Relaxed surfaces of Ga8As7Sb (F-43m)

Miller indices refer to the conventional cell with roughly a = 11.4 Å. A slab's termination, or an adsorbate's site, needn't be the most stable one. Unless it was free, the lattice is the bulk crystal's, which may come from another functional.

A (110) slab (21 As, 24 Ga and 3 Sb atoms), relaxed in r2SCAN with the first 16 atoms held:
48
Lattice="8.1011 0 0 0 11.4567 0 0 0 24.4788" pbc="T T F"
Ga 4.051 9.973 11.191
As 2.024 2.864 11.264
As 6.077 2.864 11.264
Ga 0 4.245 11.335
Ga 4.051 4.3 11.268
As 2.026 8.592 11.262
As 6.075 8.592 11.262
Ga 0 10.028 11.258
As 0 0.001 13.288
Sb 4.051 0 13.288
Ga 1.953 1.483 13.288
Ga 6.148 1.483 13.288
As 0 5.727 13.288
As 4.051 5.728 13.288
Ga 2.03 7.157 13.288
Ga 6.071 7.157 13.288
As 2.078 2.605 7.016
As 6.023 2.605 7.016
As 2.046 8.517 7.021
As 6.055 8.517 7.021
Ga 0 3.728 7.559
Ga 4.051 9.723 7.648
Ga 4.051 3.881 7.689
Ga 0 9.657 7.698
Ga 2.025 1.458 9.209
Ga 6.076 1.458 9.209
Sb 0 5.74 9.176
As 4.051 5.765 9.246
Ga 2.101 7.267 9.16
Ga 6 7.267 9.16
As 0 0.041 9.278
As 4.051 0.048 9.265
As 2.011 2.928 15.282
As 6.09 2.928 15.282
Ga 4.051 4.335 15.343
As 2.014 8.605 15.301
As 6.087 8.605 15.301
Ga 0 4.36 15.392
Ga 0 10.057 15.358
Ga 4.051 9.991 15.469
Ga 2.03 1.046 16.819
Ga 6.072 1.046 16.819
Ga 2.064 6.796 16.901
Ga 6.037 6.796 16.901
As 4.051 5.571 17.485
As 0 11.328 17.478
As 4.051 11.344 17.546
Sb 0 5.521 17.817

A (110) slab (21 As, 24 Ga and 3 Sb atoms), relaxed in r2SCAN:
48
Lattice="8.1011 0 0 0 11.4567 0 0 0 26.4297" pbc="T T F"
As 2.037 8.546 6.966
As 6.064 8.546 6.966
Ga 0 9.615 7.637
Ga 4.051 9.667 7.58
Sb 0 5.506 8.699
As 4.051 5.685 8.927
As 4.051 0.1 9.147
Ga 2.061 7.094 9.054
Ga 6.04 7.094 9.054
As 0 0.084 9.193
Ga 2.025 1.308 9.708
Ga 6.076 1.308 9.708
Ga 0 4.538 11.096
Ga 4.051 4.592 11.081
As 1.996 8.583 11.107
As 6.105 8.583 11.107
Ga 4.051 9.918 11.138
As 2.029 3.101 11.272
As 6.072 3.101 11.272
Ga 0 10.023 11.264
Sb 4.051 0.037 13.215
As 0 0.104 13.215
Ga 1.965 1.587 13.215
Ga 6.136 1.587 13.215
As 0 5.842 13.215
As 4.051 5.857 13.215
Ga 2.024 7.275 13.215
Ga 6.077 7.275 13.215
As 2.029 3.101 15.158
As 6.072 3.101 15.158
Ga 0 10.023 15.165
Ga 0 4.538 15.334
Ga 4.051 4.592 15.349
As 1.996 8.583 15.323
As 6.105 8.583 15.323
Ga 4.051 9.918 15.291
Ga 2.025 1.308 16.722
Ga 6.076 1.308 16.722
As 0 0.084 17.237
As 4.051 0.1 17.283
Ga 2.061 7.094 17.375
Ga 6.04 7.094 17.375
As 4.051 5.685 17.503
Sb 0 5.506 17.731
Ga 0 9.615 18.792
Ga 4.051 9.667 18.85
As 2.037 8.546 19.464
As 6.064 8.546 19.464

A (331) slab (28 As, 32 Ga and 4 Sb atoms), relaxed in r2SCAN with the first 32 atoms held:
64
Lattice="8.1011 0 0 4.0505 17.6559 0 0 0 23.8198" pbc="T T F"
Ga 4.051 4.651 9.784
Ga 6.148 13.524 9.768
Ga 10.054 13.524 9.768
Ga 8.101 4.613 9.862
As 2.024 3.253 10.11
As 6.077 3.253 10.11
Sb 4.051 12.08 10.109
As 8.101 12.082 10.108
Ga 8.101 16.66 11.036
Ga 2.03 7.895 11.095
Ga 6.071 7.895 11.095
Ga 4.051 16.729 11.089
As 4.051 6.505 11.423
As 8.101 6.503 11.423
As 6.077 15.333 11.422
As 10.125 15.333 11.422
Ga 1.953 2.373 12.397
Ga 6.148 2.373 12.397
Ga 8.101 11.155 12.412
Ga 4.051 11.118 12.491
Sb 4.051 0.929 12.737
As 8.101 0.931 12.737
As 6.075 9.757 12.738
As 10.127 9.757 12.738
Ga 8.101 5.509 13.664
Ga 4.051 5.578 13.717
Ga 6.081 14.4 13.723
Ga 10.122 14.4 13.723
As 2.024 4.181 14.05
As 6.077 4.181 14.05
As 4.051 13.008 14.051
As 8.101 13.01 14.051
Sb 8.101 5.065 7.121
As 4.051 5.264 7.343
As 6.094 14.139 7.315
As 10.109 14.139 7.315
Ga 2.047 6.539 7.569
Ga 6.054 6.539 7.569
Ga 4.051 15.381 7.623
Ga 8.101 15.432 7.556
Ga 4.051 9.999 8.647
As 4.051 17.599 8.649
As 8.101 17.618 8.61
As 2.009 8.716 8.651
As 6.092 8.716 8.651
Ga 2.022 1.24 8.861
Ga 6.079 1.24 8.861
Ga 8.101 10.041 8.865
Ga 2.083 8.672 15.077
Ga 6.018 8.672 15.077
Ga 4.051 17.398 15.074
Ga 8.101 17.348 15.183
As 4.051 7.277 15.462
As 6.05 16.039 15.505
As 10.152 16.039 15.505
Sb 8.101 7.176 15.668
Ga 2.028 2.562 15.908
Ga 6.073 2.562 15.908
Ga 8.101 11.436 15.935
Ga 4.051 11.498 15.969
As 4.051 1.614 16.815
As 8.101 1.595 16.767
As 6.061 10.49 16.806
As 10.141 10.49 16.806

A (331) slab (28 As, 32 Ga and 4 Sb atoms), relaxed in r2SCAN with the first 32 atoms held:
64
Lattice="8.1011 0 0 4.0505 17.6559 0 0 0 23.8198" pbc="T T F"
Ga 4.051 4.651 9.784
Ga 6.148 13.524 9.768
Ga 10.054 13.524 9.768
Ga 8.101 4.613 9.862
As 2.024 3.253 10.11
As 6.077 3.253 10.11
Sb 4.051 12.08 10.109
As 8.101 12.082 10.108
Ga 8.101 16.66 11.036
Ga 2.03 7.895 11.095
Ga 6.071 7.895 11.095
Ga 4.051 16.729 11.089
As 4.051 6.505 11.423
As 8.101 6.503 11.423
As 6.077 15.333 11.422
As 10.125 15.333 11.422
Ga 1.953 2.373 12.397
Ga 6.148 2.373 12.397
Ga 8.101 11.155 12.412
Ga 4.051 11.118 12.491
Sb 4.051 0.929 12.737
As 8.101 0.931 12.737
As 6.075 9.757 12.738
As 10.127 9.757 12.738
Ga 8.101 5.509 13.664
Ga 4.051 5.578 13.717
Ga 6.081 14.4 13.723
Ga 10.122 14.4 13.723
As 2.024 4.181 14.05
As 6.077 4.181 14.05
As 4.051 13.008 14.051
As 8.101 13.01 14.051
Sb 8.101 5.075 7.133
As 4.051 5.279 7.349
As 6.095 14.136 7.315
As 10.107 14.136 7.315
Ga 2.045 6.555 7.588
Ga 6.056 6.555 7.588
Ga 4.051 15.377 7.624
Ga 8.101 15.432 7.556
Ga 4.051 10.055 8.549
As 4.051 17.598 8.648
As 8.101 17.618 8.611
As 2.022 8.731 8.668
As 6.079 8.731 8.668
Ga 2.021 1.239 8.863
Ga 6.08 1.239 8.863
Ga 8.101 10.03 8.872
Ga 2.089 8.694 15.074
Ga 6.012 8.694 15.074
Ga 4.051 17.397 15.073
Ga 8.101 17.344 15.179
As 4.051 7.269 15.474
As 6.049 16.035 15.508
As 10.153 16.035 15.508
Sb 8.101 7.179 15.669
Ga 2.029 2.56 15.908
Ga 6.072 2.56 15.908
Ga 8.101 11.444 15.938
Ga 4.051 11.507 15.973
As 4.051 1.609 16.814
As 8.101 1.594 16.768
As 6.06 10.493 16.815
As 10.142 10.493 16.815

A (311) slab (21 As, 24 Ga and 3 Sb atoms), relaxed in r2SCAN with the first 16 atoms held:
48
Lattice="8.1011 0 0 -4.0505 13.4341 0 0 0 23.426" pbc="T T F"
As 0 3.664 10.594
Sb 4.051 3.664 10.596
As -2.024 10.382 10.596
As 2.024 10.382 10.596
Ga 4.051 1.134 11.043
Ga 0 1.218 11.022
Ga -2.021 7.937 11.03
Ga 2.021 7.937 11.03
As 2.026 0.61 12.322
As 6.075 0.61 12.322
As 0 7.328 12.323
As 4.051 7.327 12.324
Ga -1.953 11.624 12.708
Ga 1.953 11.624 12.708
Ga 0 4.891 12.753
Ga 4.051 4.929 12.832
Sb -0.818 9.934 6.795
As 1.268 3.09 7.004
As 6.847 3.07 6.993
As 4.568 9.813 7.021
Ga -0.098 7.726 7.935
Ga 1.915 1.012 8.036
Ga 6.214 0.99 8.023
Ga 4.16 7.678 8.013
As 4.066 0.032 8.784
As 2.001 6.763 8.778
As 6.113 6.568 8.905
As 4.065 13.25 8.93
Ga 6.211 4.102 9.177
Ga 1.884 4.217 9.16
Ga -0.049 10.915 9.224
Ga 4.09 10.794 9.277
As 6.107 4.214 14.022
As 2.007 4.285 14.026
As 0.01 10.911 14.004
Sb 4.019 10.986 14.115
Ga 6.117 1.741 14.563
Ga 2.105 1.879 14.56
Ga 0 8.401 14.584
Ga 4.068 8.433 14.622
Ga -0.692 12.649 15.58
Ga 5.332 5.846 15.655
Ga 2.825 5.878 15.69
Ga -3.173 12.785 15.763
As 4.132 1.425 15.939
As 0.052 1.56 15.941
As -1.986 8.057 15.986
As 2.005 8.079 15.978

A (111) slab (28 As, 32 Ga and 4 Sb atoms), relaxed in r2SCAN with the first 16 atoms held:
64
Lattice="8.1011 0 0 0 14.0315 0 0 0 27.509" pbc="T T F"
Ga 0 2.344 13.755
Ga 4.051 2.339 13.841
Ga 2.021 5.844 13.755
Ga 6.081 5.844 13.755
Ga 0 9.354 13.841
Ga 4.051 9.36 13.755
Ga 2.03 12.859 13.755
Ga 6.071 12.859 13.755
As 2.026 1.17 14.58
As 6.075 1.17 14.58
As 0 4.677 14.579
As 4.051 4.676 14.58
As 2.024 8.186 14.58
As 6.077 8.186 14.58
As 0 11.692 14.58
As 4.051 11.693 14.579
Ga 0.01 4.737 7.78
As 6.042 10.532 7.834
Ga 4 11.843 7.781
As 3.261 0.095 7.922
As 2.032 3.399 7.879
As 6.1 3.363 7.867
Ga 4.071 4.749 7.863
As 7.878 7.136 7.889
Ga 2.039 7.892 7.87
As 2.026 10.386 7.946
Ga 0.017 11.826 7.863
As 0.728 0.095 7.955
As 4.305 7.159 7.952
Ga 6.172 3.509 10.317
Ga 1.939 3.561 10.337
Ga 5.981 10.61 10.313
Ga 3.948 13.9 10.317
Ga 8.079 6.894 10.356
Ga 4.082 7.012 10.427
Ga 2.105 10.516 10.449
Ga 0.087 14.012 10.378
As 6.066 12.911 11.2
As 0.017 2.324 11.271
Sb 4.044 2.31 11.252
As 2.026 5.85 11.276
As 6.084 5.792 11.283
Sb 8.051 9.341 11.255
As 4.084 9.358 11.279
As 2.021 12.805 11.343
Ga 1.931 1.101 16.998
Ga 6.162 1.125 16.999
Ga 4.054 4.716 16.998
Ga 1.983 8.202 17.039
Ga 6.058 8.185 16.988
Ga 8.08 11.714 17.036
Ga 4.133 11.596 17.149
Ga 8.088 4.807 17.198
As 4.054 0.082 17.816
As 2.092 3.447 17.831
As 6.004 3.454 17.853
As 2.006 10.535 17.864
As 8.053 7.15 18.04
As 6.162 10.441 18.014
Sb 4.018 7.028 18.262
Sb 8.09 14 18.368
Ga 4.042 2.317 19.016
Ga 0.523 9.652 19.775
Ga 6.177 8.347 20.06

A (111) slab (28 As, 32 Ga and 4 Sb atoms), relaxed in r2SCAN with the first 16 atoms held:
64
Lattice="8.1011 0 0 0 14.0315 0 0 0 27.509" pbc="T T F"
Ga 0 2.344 13.755
Ga 4.051 2.339 13.841
Ga 2.021 5.844 13.755
Ga 6.081 5.844 13.755
Ga 0 9.354 13.841
Ga 4.051 9.36 13.755
Ga 2.03 12.859 13.755
Ga 6.071 12.859 13.755
As 2.026 1.17 14.58
As 6.075 1.17 14.58
As 0 4.677 14.579
As 4.051 4.676 14.58
As 2.024 8.186 14.58
As 6.077 8.186 14.58
As 0 11.692 14.58
As 4.051 11.693 14.579
Ga 0.001 4.743 7.782
As 6.042 10.536 7.838
Ga 3.998 11.847 7.79
As 3.26 0.101 7.923
As 2.028 3.407 7.879
As 6.098 3.359 7.87
Ga 4.074 4.753 7.866
As 7.869 7.14 7.888
Ga 2.036 7.894 7.872
Ga 0.016 11.832 7.871
As 0.729 0.101 7.958
As 4.306 7.162 7.953
As 2.025 10.387 7.956
Ga 6.172 3.509 10.319
Ga 1.938 3.562 10.336
Ga 5.978 10.619 10.315
Ga 3.948 13.907 10.318
Ga 8.076 6.897 10.355
Ga 4.081 7.013 10.427
Ga 0.088 14.021 10.381
Ga 2.106 10.522 10.454
As 6.066 12.918 11.203
As 0.017 2.331 11.272
Sb 4.044 2.318 11.252
As 6.082 5.795 11.285
As 2.024 5.853 11.277
Sb 8.05 9.343 11.256
As 4.084 9.358 11.281
As 2.021 12.811 11.344
Ga 1.924 1.096 17
Ga 6.161 1.12 17.001
Ga 4.056 4.7 17
Ga 1.974 8.201 17.042
Ga 6.057 8.184 16.984
Ga 8.07 11.723 17.038
Ga 8.087 4.789 17.195
Ga 4.127 11.604 17.157
As 4.051 0.081 17.803
As 2.092 3.439 17.833
As 1.992 10.532 17.848
As 6.003 3.446 17.859
As 8.048 7.138 18.026
As 6.159 10.436 18.006
Sb 4.016 7.019 18.243
Sb 8.085 14.003 18.369
Ga 4.04 2.303 19.027
Ga 0.448 9.637 19.711
Ga 6.15 8.292 20.035

A (100) slab (28 As, 32 Ga and 4 Sb atoms), relaxed in r2SCAN:
64
Lattice="11.4567 0 0 0 11.4567 0 0 0 25.7393" pbc="T T F"
Sb 5.356 0.792 6.874
As 2.428 9.3 7.074
As 0.669 11.103 7.129
As 3.433 2.678 7.154
Ga 4.255 10.332 8.502
Ga 1.746 1.423 8.6
Ga 7.247 1.701 8.566
Ga 4.488 4.298 8.72
Ga 1.785 7.716 8.752
Ga 10.587 10.438 8.848
Ga 9.196 3.443 8.896
Ga 6.278 6.26 8.963
As 0.003 2.839 9.847
As 5.651 8.624 9.795
As 8.559 5.642 9.913
As 2.813 5.795 9.882
As 8.584 11.453 9.865
As 11.382 8.5 10.059
As 2.935 0.023 10.217
As 5.825 2.864 10.21
Ga 9.988 1.44 11.343
Ga 1.364 4.353 11.326
Ga 4.185 7.314 11.325
Ga 7.148 9.963 11.305
Ga 1.474 9.932 11.429
Ga 4.357 1.46 11.548
Ga 7.284 4.231 11.544
Ga 9.957 7.05 11.464
As 2.896 2.969 12.805
Sb 5.684 5.791 12.842
As 8.565 8.591 12.802
As 8.624 2.759 12.934
As 0.052 5.755 12.867
As 2.837 8.594 12.937
As 5.78 11.43 12.873
Sb 11.412 11.394 12.897
Ga 1.556 1.497 14.195
Ga 10.086 4.268 14.192
Ga 7.203 7.253 14.311
Ga 4.228 10.135 14.275
Ga 7.092 1.376 14.413
Ga 4.26 4.288 14.396
Ga 1.42 7.222 14.434
Ga 9.913 9.871 14.415
As 0.097 2.864 15.53
As 8.663 5.705 15.522
As 5.653 8.685 15.68
As 2.831 0.086 15.826
As 5.731 2.889 15.893
As 2.856 5.732 15.874
As 11.38 8.561 15.945
As 8.541 11.39 15.857
Ga 3.467 2.285 16.843
Ga 0.55 10.925 16.777
Ga 4.859 6.747 16.891
Ga 10.217 1.43 17.02
Ga 7.514 9.469 16.988
Ga 7.474 4.305 17.139
Ga 1.519 4.028 17.174
Ga 9.983 6.853 17.238
As 9.161 3.05 18.585
As 6.397 6.082 18.61
As 8.157 7.885 18.666
Sb 11.084 4.936 18.865
